Crystal record: LiCdAlS3 (Cm)

LiCdAlS3 was modelled from CuCdAlS3 (Cm; itself a constructed crystal) by replacing Cu by Li.

Structure relaxed by HSE06 in our DFT code. Relaxed separately: r2SCAN (our DFT code), r2SCAN+SOC (our DFT code) and the machine-learned potential SevenNet-0.

Computing times, on virtual CPUs of a shared AMD EPYC server
Method | k-points | One run
HSE06 (our DFT code) | 4×3×4 | 63 s on 1 CPU
r2SCAN (our DFT code) | 7×5×7 | 77 s on 1 CPU
r2SCAN+SOC (our DFT code) | 7×5×7 | 1.8 min on 1 CPU
TASK (GPAW) | 7×5×7 | not given
DD-r2SCANH (VASP) | 4×3×4 | not given
SevenNet-0 | n/a | under 1 s on 1 CPU
One run is the wall time to compute the 6-atom cell from scratch, at fixed geometry with those k-points, plus any analysis of its bands, orbitals and charges, which differs between methods. One run of DD-r2SCANH (VASP) leaves out the run for its permittivity. Semilocal runs correct the energies, forces and stresses of HSE06 (our DFT code) for a coarse k-mesh, and a single run's time leaves them out.

The formation energy's elemental references include the S8 molecule. The HSE06 k-mesh is coarse, which can put its gap about 0.05 eV off.

Property | HSE06 | r2SCAN | r2SCAN+SOC | SevenNet-0
Band gap (eV) | 3.40 | 2.84 | 2.84 | n/a
Formation energy (eV/atom) | −1.187 | −1.246 | −1.245 | −1.054
Volume per atom (Å³) | 21.48 | 21.44 | 21.43 | 21.84
Bulk modulus (GPa) | n/a | n/a | n/a | 40
Harmonic-mean electron mass (m_e) | n/a | 0.301 | 0.301 | n/a
Harmonic-mean hole mass (m_e) | n/a | 1.17 | 1.17 | n/a
Shear modulus (GPa) | n/a | n/a | n/a | 19
Debye temperature from elasticity (K) | n/a | n/a | n/a | 298
Highest TO phonon at Γ (cm⁻¹) | 479 | 477 | n/a | 443

In HSE06 the gap is indirect. The hybrid DD-r2SCANH in the program VASP disagrees on the band gap, giving 4.25 eV.

At 0 K, HSE06 finds no imaginary vibration at the zone centre.

The crystal is monoclinic (Cm). Its primitive cell in POSCAR format:
LiCdAlS3
1.0
1.107 -3.6861 0
-2.3296 -0.6996 -5.1311
5.7096 3.7239 0.0284
Al S Li Cd
1 3 1 1
Direct
0.3426 0.3707 0.6852
0.8438 0.1386 0.6876
0.4929 0.7518 0.9858
0.1787 0.407 0.3574
0.0024 0.006 0.0047
0.67 0.6861 0.34

Li has 4 S at 2.38 to 2.49 Å; Al has 4 S at 2.21 to 2.34 Å; Cd has 4 S at 2.50 to 2.59 Å.